Relaxed structures: P-62m Pd2Si(11-21) on Cmcm ZrSi2(010)

3 cells of Pd2Si(11-21) on 12 of ZrSi2(010), with [2-1-1-3] along [100]; the film is strained by +1.1% and +0.1% in the plane and −0.4% along its normal. The learned potential PET-MAD placed the film on the substrate, for up to three pairs of terminations. DFT then relaxed up to 6 Å on each side of the interface, with the rest of the substrate held and the rest of the film rigid, and the same atoms of each slab alone.

The interface (90 Pd, 141 Si and 48 Zr atoms), relaxed in r2SCAN+rVV10:
279
Lattice="0 7.3641 0 -21.9817 -3.682 0 0 0 38.4" pbc="T T F"
Si -19.237 -1.843 6.701
Si -15.573 -1.843 6.701
Si -11.909 -1.843 6.701
Si -19.237 1.839 6.701
Si -15.573 1.839 6.701
Si -11.909 1.839 6.701
Si -8.246 1.839 6.701
Si -4.582 1.839 6.701
Si -0.919 1.839 6.701
Si -8.246 5.521 6.701
Si -4.582 5.521 6.701
Si -0.919 5.521 6.701
Zr -21.069 -0.001 7.289
Zr -17.405 -0.001 7.289
Zr -13.742 -0.001 7.289
Zr -10.078 -0.001 7.289
Zr -6.414 -0.001 7.289
Zr -2.751 -0.001 7.289
Zr -21.069 3.681 7.289
Zr -17.405 3.681 7.289
Zr -13.742 3.681 7.289
Zr -10.078 3.681 7.289
Zr -6.414 3.681 7.289
Zr -2.751 3.681 7.289
Si -21.066 -1.84 9.403
Si -17.402 -1.84 9.403
Si -13.739 -1.84 9.403
Si -19.236 0.001 9.406
Si -15.572 0.001 9.406
Si -11.908 0.001 9.406
Si -8.245 0.001 9.406
Si -4.581 0.001 9.406
Si -0.918 0.001 9.406
Si -21.066 1.842 9.403
Si -17.402 1.842 9.403
Si -13.739 1.842 9.403
Si -10.075 1.842 9.403
Si -6.412 1.842 9.403
Si -2.748 1.842 9.403
Si -19.236 3.683 9.406
Si -15.572 3.683 9.406
Si -11.908 3.683 9.406
Si -8.245 3.683 9.406
Si -4.581 3.683 9.406
Si -0.918 3.683 9.406
Si -10.075 5.524 9.403
Si -6.412 5.524 9.403
Si -2.748 5.524 9.403
Zr -19.234 -1.841 11.554
Zr -15.57 -1.841 11.554
Zr -11.907 -1.841 11.554
Zr -19.234 1.841 11.554
Zr -15.57 1.841 11.554
Zr -11.907 1.841 11.554
Zr -8.243 1.841 11.554
Zr -4.579 1.841 11.554
Zr -0.916 1.841 11.554
Zr -8.243 5.523 11.554
Zr -4.579 5.523 11.554
Zr -0.916 5.523 11.554
Si -21.066 0 12.349
Si -17.402 0 12.349
Si -13.739 0 12.349
Si -10.075 0 12.349
Si -6.411 0 12.349
Si -2.748 0 12.349
Si -21.066 3.682 12.349
Si -17.402 3.682 12.349
Si -13.739 3.682 12.349
Si -10.075 3.682 12.349
Si -6.411 3.682 12.349
Si -2.748 3.682 12.349
Si -19.234 0 13.89
Si -15.57 0 13.89
Si -11.907 0 13.89
Si -8.243 0 13.89
Si -4.579 0 13.89
Si -0.916 0 13.89
Si -19.234 3.682 13.89
Si -15.57 3.682 13.89
Si -11.907 3.682 13.89
Si -8.243 3.682 13.89
Si -4.579 3.682 13.89
Si -0.916 3.682 13.89
Zr -21.066 -1.841 14.685
Zr -17.402 -1.841 14.685
Zr -13.739 -1.841 14.685
Zr -21.066 1.841 14.685
Zr -17.402 1.841 14.685
Zr -13.739 1.841 14.685
Zr -10.075 1.841 14.685
Zr -6.411 1.841 14.685
Zr -2.748 1.841 14.685
Zr -10.075 5.523 14.685
Zr -6.411 5.523 14.685
Zr -2.748 5.523 14.685
Si -15.547 -1.831 16.838
Si -13.692 -0.005 16.838
Si -6.452 -0.014 16.837
Si -2.79 -0.012 16.828
Si -4.602 1.813 16.814
Si -15.569 1.874 16.838
Si -21.088 3.722 16.833
Si -13.717 3.703 16.843
Si -6.467 3.678 16.825
Si -2.755 3.672 16.848
Si -4.603 5.498 16.801
Si -0.969 5.509 16.828
Si -19.221 -1.821 16.903
Si -11.878 -1.838 16.86
Si -21.096 -0.032 16.872
Si -17.399 0.027 16.886
Si -10.056 -0.012 16.871
Si -11.883 1.833 16.862
Si -8.247 1.832 16.871
Si -0.946 1.833 16.885
Si -19.197 1.86 16.859
Si -17.379 3.695 16.864
Si -10.03 3.68 16.851
Si -8.257 5.51 16.872
Si -21.053 1.841 18.745
Zr -15.492 0.037 18.912
Zr -4.636 -0.05 18.916
Zr -4.636 3.638 18.867
Zr -15.595 3.714 18.943
Zr -11.867 -0.004 19.037
Zr -8.225 -0.022 19.014
Zr -1.005 -0.042 18.953
Zr -19.202 3.742 19.013
Zr -11.774 3.67 18.975
Zr -8.245 3.683 19.05
Zr -19.244 -0.025 19.104
Zr -0.968 3.652 19.069
Si -13.711 1.939 19.577
Si -13.676 -1.932 19.703
Si -2.854 1.79 19.68
Si -17.266 -1.706 19.846
Si -2.911 5.511 19.807
Si -21.168 -1.964 19.911
Si -6.393 1.839 19.852
Si -6.389 5.406 19.858
Si -9.989 1.777 20.01
Si -17.376 1.865 20.2
Si -10.152 5.659 20.355
Si -21.007 1.654 21.14
Si -13.86 0.134 21.287
Si -19.105 -1.705 21.442
Si -6.222 -0.18 21.352
Si -3.563 3.765 21.38
Pd -12.112 2.029 21.505
Pd -4.443 1.4 21.599
Pd -6.079 3.682 21.641
Si -12.054 4.473 21.59
Pd -16.297 -0.096 21.672
Pd -1.428 5.161 21.702
Pd -8.131 5.752 21.708
Pd -21.944 -3.497 21.802
Pd -7.852 1.458 21.789
Pd -14.901 2.366 21.763
Pd -19.31 3.282 21.78
Pd -9.769 3.559 21.765
Pd -21.302 -0.6 21.875
Pd -1.833 2.257 21.892
Pd -16.901 4.496 21.941
Pd -14.266 -2.145 22.064
Pd -18.94 0.624 22.227
Pd -4.304 5.941 22.221
Pd -11.773 -0.62 22.282
Si -2.347 0 22.432
Si -10.036 1.069 22.476
Si -17.148 2.209 22.629
Si -6.09 1.971 23.618
Si -13.421 3.065 23.619
Si -1.133 3.603 23.747
Si -8.662 4.611 23.739
Si -20.657 -3.061 23.776
Si -15.984 -1.548 23.799
Pd -21.265 1.834 23.793
Pd -3.821 3.461 23.818
Pd -18.5 -1.626 23.905
Pd -6.624 -0.449 23.874
Pd -14.005 0.608 23.871
Pd -11.186 4.539 23.966
Pd -9.504 -0.511 24.204
Pd -4.041 0.648 24.264
Pd -1.182 0.996 24.347
Pd -11.469 1.769 24.275
Pd -8.652 2.216 24.302
Pd -15.8 3.277 24.328
Pd -2.171 5.72 24.302
Pd -16.836 0.63 24.352
Pd -18.699 2.995 24.394
Pd -6.494 4.096 24.645
Pd -21.087 -0.889 24.738
Pd -13.814 -2.142 24.772
Si -11.928 -0.569 24.799
Si -19.242 0.657 24.758
Si -4.595 5.656 24.765
Si -8.034 0.208 26.032
Si -15.359 1.421 26.09
Pd -5.86 1.701 26.14
Si -3.145 1.868 26.081
Si -10.497 3.063 26.085
Si -17.802 4.308 26.146
Si -0.689 6.36 26.061
Pd -20.479 -3.24 26.235
Pd -13.151 2.888 26.202
Pd -1.346 3.793 26.213
Pd -8.662 5.055 26.206
Pd -15.997 -1.147 26.261
Pd -18.813 -0.935 26.622
Pd -13.42 0.115 26.62
Pd -20.747 1.343 26.62
Pd -4.159 3.974 26.622
Pd -11.486 5.202 26.622
Pd -6.093 6.252 26.62
Pd -10.576 0.545 26.671
Pd -17.903 1.773 26.671
Pd -3.248 6.682 26.671
Pd -1.114 1.099 27.136
Pd -8.442 2.327 27.136
Pd -15.769 3.554 27.136
Si -13.878 -2.223 27.175
Si -21.206 -0.995 27.175
Si -6.551 3.914 27.175
Si -9.957 -1.415 28.314
Si -17.284 -0.187 28.314
Si -5.074 0.233 28.317
Si -12.401 1.461 28.317
Si -19.728 2.688 28.317
Si -2.629 4.722 28.314
Pd -17.958 -2.716 28.61
Pd -7.722 0.001 28.604
Pd -15.049 1.228 28.604
Pd -3.304 2.194 28.61
Pd -10.631 3.421 28.61
Pd -0.395 6.138 28.604
Pd -20.751 -2.59 28.94
Pd -15.378 -1.53 28.942
Pd -6.096 2.32 28.94
Pd -0.724 3.379 28.942
Pd -13.424 3.547 28.94
Pd -8.051 4.606 28.942
Pd -12.549 -1.084 29.016
Pd -19.876 0.143 29.016
Pd -5.221 5.053 29.016
Pd -10.378 0.692 29.38
Pd -17.706 1.92 29.38
Pd -3.051 6.829 29.38
Si -1.183 1.03 29.603
Si -8.51 2.258 29.603
Si -15.837 3.485 29.603
Si -19.387 -1.992 30.85
Pd -17.223 -0.522 30.78
Si -14.522 -0.31 30.85
Pd -5.384 0.338 30.785
Si -21.849 0.917 30.85
Pd -12.712 1.565 30.785
Pd -20.039 2.793 30.785
Si -4.732 2.917 30.85
Si -12.059 4.145 30.85
Pd -2.568 4.388 30.78
Pd -9.896 5.615 30.78
Si -7.195 5.827 30.85
Pd -21.854 -1.57 31.282
Pd -8.251 0.554 31.337
Pd -2.821 1.555 31.341
Pd -15.578 1.782 31.337
Pd -10.148 2.783 31.341
Pd -7.2 3.339 31.282
Pd -17.475 4.01 31.341
Pd -14.527 4.567 31.282
Pd -0.923 6.691 31.337
Pd -12.429 -1.045 31.782
Pd -19.756 0.183 31.782
Si -10.632 0.458 31.764
Si -17.959 1.685 31.764
Pd -5.101 5.092 31.782
Si -3.304 6.594 31.764

The strained slab of P-62m Pd2Si(11-21) alone (90 Pd and 45 Si atoms), relaxed in r2SCAN+rVV10:
135
Lattice="0 7.3641 0 -21.9817 -3.682 0 0 0 24" pbc="T T F"
Si -19.1 -1.72 6.935
Pd -9.317 -1.407 6.939
Pd -16.645 -0.18 6.939
Si -14.239 0.058 6.927
Pd -5.03 0.854 6.927
Si -21.566 1.286 6.927
Pd -12.358 2.081 6.927
Si -4.445 3.189 6.935
Pd -19.685 3.308 6.927
Si -11.773 4.417 6.935
Pd -1.99 4.73 6.939
Si -6.912 6.195 6.927
Pd -21.538 -1.188 7.189
Pd -7.815 1.006 7.249
Pd -2.418 1.98 7.243
Pd -15.143 2.233 7.249
Pd -9.745 3.208 7.243
Pd -6.884 3.722 7.189
Pd -17.072 4.435 7.243
Pd -14.211 4.949 7.189
Pd -0.488 7.143 7.249
Si -2.854 -0.327 7.407
Si -10.181 0.9 7.407
Si -17.508 2.127 7.407
Pd -12.04 -0.662 7.633
Pd -19.367 0.565 7.633
Pd -4.713 5.474 7.633
Si -20.787 -2.993 8.837
Si -6.132 1.916 8.837
Si -13.459 3.144 8.837
Si -15.847 -1.441 8.851
Si -1.193 3.469 8.851
Si -8.52 4.696 8.851
Pd -18.329 -1.533 9.286
Pd -6.637 -0.494 9.286
Pd -13.964 0.733 9.286
Pd -21.292 1.96 9.286
Pd -3.674 3.376 9.286
Pd -11.002 4.604 9.286
Pd -9.473 -0.401 9.503
Pd -4.055 0.586 9.504
Pd -16.8 0.826 9.503
Pd -11.382 1.813 9.504
Pd -18.709 3.04 9.504
Pd -2.145 5.736 9.503
Pd -1.235 1.069 9.642
Pd -8.562 2.296 9.642
Pd -15.889 3.524 9.642
Pd -13.731 -2.06 9.958
Pd -21.058 -0.832 9.958
Pd -6.404 4.077 9.958
Si -11.857 -0.51 10.092
Si -19.184 0.717 10.092
Si -4.53 5.626 10.092
Si -8.057 0.215 11.333
Si -15.384 1.442 11.333
Si -3.175 1.847 11.341
Si -10.502 3.075 11.341
Si -17.829 4.302 11.341
Si -0.73 6.352 11.333
Pd -20.533 -3.235 11.402
Pd -16.016 -1.139 11.413
Pd -5.878 1.675 11.402
Pd -13.205 2.902 11.402
Pd -1.362 3.77 11.413
Pd -8.689 4.998 11.413
Pd -18.839 -0.94 11.893
Pd -13.446 0.11 11.89
Pd -10.602 0.54 11.941
Pd -20.773 1.338 11.89
Pd -17.929 1.768 11.941
Pd -4.185 3.969 11.893
Pd -11.512 5.197 11.893
Pd -6.119 6.247 11.89
Pd -3.275 6.677 11.941
Si -13.904 -2.228 12.445
Si -21.232 -1 12.445
Pd -1.14 1.094 12.406
Pd -8.468 2.322 12.406
Pd -15.795 3.549 12.406
Si -6.577 3.909 12.445
Si -9.983 -1.42 13.584
Si -17.31 -0.192 13.584
Si -5.1 0.229 13.587
Si -12.427 1.456 13.587
Si -19.754 2.683 13.587
Si -2.655 4.717 13.584
Pd -17.984 -2.721 13.881
Pd -7.748 -0.004 13.874
Pd -15.075 1.224 13.874
Pd -3.33 2.189 13.881
Pd -10.657 3.416 13.881
Pd -0.42 6.133 13.874
Pd -20.777 -2.594 14.21
Pd -15.404 -1.535 14.212
Pd -6.122 2.315 14.21
Pd -0.75 3.374 14.212
Pd -13.45 3.542 14.21
Pd -8.077 4.601 14.212
Pd -12.575 -1.089 14.286
Pd -19.902 0.138 14.286
Pd -5.247 5.048 14.286
Pd -10.404 0.687 14.651
Pd -17.732 1.915 14.651
Pd -3.077 6.824 14.651
Si -1.209 1.025 14.873
Si -8.536 2.253 14.873
Si -15.863 3.48 14.873
Si -19.413 -1.997 16.12
Pd -17.249 -0.527 16.05
Si -14.548 -0.315 16.12
Pd -5.41 0.333 16.055
Si -21.875 0.912 16.12
Pd -12.738 1.561 16.055
Pd -20.065 2.788 16.055
Si -4.758 2.912 16.12
Si -12.085 4.14 16.12
Pd -2.594 4.383 16.05
Pd -9.922 5.61 16.05
Si -7.221 5.822 16.12
Pd -21.88 -1.575 16.552
Pd -8.276 0.549 16.607
Pd -2.847 1.55 16.611
Pd -15.604 1.777 16.607
Pd -10.174 2.778 16.611
Pd -7.226 3.334 16.552
Pd -17.501 4.005 16.611
Pd -14.553 4.562 16.552
Pd -0.949 6.686 16.607
Si -10.658 0.453 17.034
Si -17.985 1.68 17.034
Si -3.33 6.589 17.034
Pd -12.455 -1.049 17.052
Pd -19.782 0.178 17.052
Pd -5.128 5.087 17.052

The interface (90 Pd, 141 Si and 48 Zr atoms), relaxed in r2SCAN+rVV10:
279
Lattice="0 7.3641 0 -21.9817 -3.682 0 0 0 38.4" pbc="T T F"
Zr -19.238 -0.001 6.857
Zr -15.574 -0.001 6.857
Zr -11.911 -0.001 6.857
Zr -8.247 -0.001 6.857
Zr -4.583 -0.001 6.857
Zr -0.92 -0.001 6.857
Zr -19.238 3.681 6.857
Zr -15.574 3.681 6.857
Zr -11.911 3.681 6.857
Zr -8.247 3.681 6.857
Zr -4.583 3.681 6.857
Zr -0.92 3.681 6.857
Si -21.068 -1.844 7.195
Si -17.404 -1.844 7.195
Si -13.741 -1.844 7.195
Si -21.068 1.838 7.195
Si -17.404 1.838 7.195
Si -13.741 1.838 7.195
Si -10.077 1.838 7.195
Si -6.413 1.838 7.195
Si -2.75 1.838 7.195
Si -10.077 5.52 7.195
Si -6.413 5.52 7.195
Si -2.75 5.52 7.195
Si -19.235 -1.842 8.882
Si -15.572 -1.842 8.882
Si -11.908 -1.842 8.882
Si -19.235 1.84 8.882
Si -15.572 1.84 8.882
Si -11.908 1.84 8.882
Si -8.244 1.84 8.882
Si -4.581 1.84 8.882
Si -0.917 1.84 8.882
Si -8.244 5.522 8.882
Si -4.581 5.522 8.882
Si -0.917 5.522 8.882
Zr -21.067 -0.002 9.789
Zr -17.403 -0.002 9.789
Zr -13.74 -0.002 9.789
Zr -10.076 -0.002 9.789
Zr -6.413 -0.002 9.789
Zr -2.749 -0.002 9.789
Zr -21.067 3.68 9.789
Zr -17.403 3.68 9.789
Zr -13.74 3.68 9.789
Zr -10.076 3.68 9.789
Zr -6.413 3.68 9.789
Zr -2.749 3.68 9.789
Si -21.066 -1.841 11.901
Si -17.402 -1.841 11.901
Si -13.739 -1.841 11.901
Si -19.234 0 11.903
Si -15.57 0 11.903
Si -11.907 0 11.903
Si -8.243 0 11.903
Si -4.579 0 11.903
Si -0.916 0 11.903
Si -21.066 1.841 11.901
Si -17.402 1.841 11.901
Si -13.739 1.841 11.901
Si -10.075 1.841 11.901
Si -6.411 1.841 11.901
Si -2.748 1.841 11.901
Si -19.234 3.682 11.903
Si -15.57 3.682 11.903
Si -11.907 3.682 11.903
Si -8.243 3.682 11.903
Si -4.579 3.682 11.903
Si -0.916 3.682 11.903
Si -10.075 5.523 11.901
Si -6.411 5.523 11.901
Si -2.748 5.523 11.901
Zr -19.234 -1.841 14.039
Zr -15.57 -1.841 14.039
Zr -11.907 -1.841 14.039
Zr -19.234 1.841 14.039
Zr -15.57 1.841 14.039
Zr -11.907 1.841 14.039
Zr -8.243 1.841 14.039
Zr -4.579 1.841 14.039
Zr -0.916 1.841 14.039
Zr -8.243 5.523 14.039
Zr -4.579 5.523 14.039
Zr -0.916 5.523 14.039
Si -21.066 0 14.834
Si -17.402 0 14.834
Si -13.739 0 14.834
Si -10.075 0 14.834
Si -6.411 0 14.834
Si -2.748 0 14.834
Si -21.066 3.682 14.834
Si -17.402 3.682 14.834
Si -13.739 3.682 14.834
Si -10.075 3.682 14.834
Si -6.411 3.682 14.834
Si -2.748 3.682 14.834
Si -19.242 -0.031 16.38
Si -15.55 0.002 16.361
Si -11.904 0.041 16.387
Si -8.251 0.01 16.353
Si -4.582 -0.013 16.365
Si -0.913 -0.027 16.364
Si -19.229 3.652 16.369
Si -15.551 3.697 16.366
Si -11.909 3.726 16.379
Si -8.245 3.711 16.363
Si -4.577 3.674 16.382
Si -0.909 3.654 16.371
Zr -17.377 -1.86 17.074
Zr -10.045 1.88 17.139
Zr -21.088 -1.898 17.201
Zr -21.065 1.806 17.189
Zr -17.369 1.814 17.176
Zr -6.422 1.824 17.181
Zr -2.741 1.81 17.168
Zr -13.748 1.885 17.176
Zr -6.431 5.531 17.166
Zr -2.721 5.512 17.179
Zr -10.091 5.587 17.235
Zr -13.707 -1.783 17.297
Si -19.165 -1.891 19.107
Si -11.881 2.031 19.125
Si -20.902 -0.056 19.167
Si -19.173 1.734 19.238
Si -4.575 1.888 19.164
Si -17.371 3.654 19.209
Si -2.786 3.657 19.218
Si -4.585 5.326 19.244
Si -15.624 -1.866 19.282
Si -17.485 -0.113 19.305
Si -6.342 -0.016 19.269
Si -2.723 -0.031 19.34
Si -10.037 0.173 19.285
Si -6.445 3.674 19.309
Si -0.903 5.456 19.335
Si -13.736 0.123 19.42
Si -13.765 3.714 19.353
Si -9.95 3.725 19.387
Si -8.241 5.639 19.363
Si -11.855 -1.704 19.474
Si -8.179 1.821 19.485
Si -15.513 1.969 19.47
Si -0.919 1.763 19.576
Si -21.058 3.497 19.633
Pd -11.753 0.544 21.014
Pd -4.586 -0.553 21.128
Si -18.726 -2.73 21.294
Si -11.444 3.099 21.29
Pd -16.618 -1.185 21.397
Si -21.33 -0.15 21.449
Pd -1.813 3.473 21.38
Si -14.162 -1.453 21.547
Pd -7.373 -0.257 21.472
Si -4.161 2.019 21.456
Pd -16.661 3.292 21.522
Pd -8.949 4.704 21.531
Si -6.466 4.879 21.452
Pd -2.092 0.728 21.641
Pd -14.722 0.932 21.626
Pd -19.376 2.3 21.571
Pd -9.347 1.88 21.707
Pd -6.604 2.496 21.725
Pd -0.223 5.786 21.658
Pd -21.191 -2.639 21.783
Pd -13.815 3.541 21.771
Pd -11.763 5.389 22.044
Pd -19.146 -0.601 22.327
Si -9.742 -0.458 22.302
Si -17.233 1.056 22.26
Pd -4.366 4.246 22.341
Si -2.498 5.814 22.311
Si -5.932 0.522 23.414
Si -13.303 1.699 23.533
Si -1.084 2.064 23.548
Si -15.73 4.597 23.5
Si -20.692 2.906 23.622
Si -8.497 3.185 23.615
Pd -11.038 3.146 23.707
Pd -18.211 -2.954 23.751
Pd -13.849 -0.712 23.797
Pd -21.233 0.516 23.829
Pd -3.587 1.932 23.817
Pd -6.568 5.479 23.816
Pd -11.274 0.389 24.003
Pd -16.663 -0.589 24.091
Pd -8.36 0.658 24.105
Pd -15.857 2.148 24.07
Pd -2.023 4.251 24.115
Pd -3.989 6.569 24.056
Pd -1.146 6.981 24.116
Pd -18.648 1.636 24.162
Pd -9.408 5.393 24.169
Pd -6.321 2.642 24.529
Pd -20.958 -2.263 24.562
Si -11.783 -1.94 24.638
Pd -13.674 3.867 24.56
Si -19.061 -0.716 24.711
Si -4.439 4.226 24.725
Si -7.926 -1.194 25.93
Si -15.245 0.043 25.936
Si -3.026 0.446 25.919
Si -10.348 1.664 25.879
Si -17.666 2.919 25.925
Si -0.59 4.955 25.928
Pd -15.874 -2.509 26.035
Pd -5.682 0.276 26.035
Pd -12.992 1.496 26.014
Pd -1.206 2.407 26.065
Pd -20.342 2.739 26.082
Pd -8.527 3.604 26.087
Pd -18.692 -2.336 26.466
Pd -13.298 -1.286 26.463
Pd -10.454 -0.856 26.514
Pd -20.625 -0.058 26.463
Pd -17.781 0.372 26.514
Pd -4.037 2.573 26.466
Pd -11.364 3.8 26.466
Pd -5.97 4.851 26.463
Pd -3.126 5.281 26.514
Si -21.084 -2.396 27.018
Pd -8.32 0.926 26.979
Pd -15.647 2.153 26.979
Si -6.429 2.513 27.018
Si -13.757 3.74 27.018
Pd -0.992 7.062 26.979
Si -17.162 -1.589 28.157
Si -12.279 0.06 28.16
Si -19.606 1.287 28.16
Si -2.507 3.321 28.157
Si -9.835 4.548 28.157
Si -4.952 6.196 28.16
Pd -14.927 -0.173 28.447
Pd -0.272 4.737 28.447
Pd -7.6 5.964 28.447
Pd -3.182 0.793 28.454
Pd -10.509 2.02 28.454
Pd -17.837 3.247 28.454
Pd -5.974 0.919 28.783
Pd -0.602 1.978 28.785
Pd -13.302 2.146 28.783
Pd -7.929 3.205 28.785
Pd -20.629 3.373 28.783
Pd -15.256 4.433 28.785
Pd -19.754 -1.258 28.859
Pd -5.099 3.652 28.859
Pd -12.427 4.879 28.859
Pd -10.256 -0.709 29.224
Pd -17.584 0.518 29.224
Pd -2.929 5.428 29.224
Si -8.388 0.857 29.446
Si -15.715 2.084 29.446
Si -1.061 6.993 29.446
Pd -17.101 -1.923 30.623
Pd -12.59 0.164 30.628
Pd -19.917 1.392 30.628
Pd -2.446 2.986 30.623
Pd -9.774 4.214 30.623
Pd -5.263 6.301 30.628
Si -14.4 -1.711 30.693
Si -21.727 -0.484 30.693
Si -4.61 1.516 30.693
Si -11.938 2.743 30.693
Si -19.265 3.971 30.693
Si -7.073 4.426 30.693
Pd -21.732 -2.971 31.125
Pd -7.078 1.938 31.125
Pd -14.405 3.166 31.125
Pd -8.129 -0.847 31.18
Pd -2.699 0.154 31.184
Pd -15.456 0.381 31.18
Pd -10.026 1.382 31.184
Pd -17.353 2.609 31.184
Pd -0.801 5.29 31.18
Pd -19.634 -1.218 31.625
Si -10.51 -0.944 31.607
Si -17.837 0.284 31.607
Pd -4.98 3.691 31.625
Pd -12.307 4.918 31.625
Si -3.182 5.193 31.607
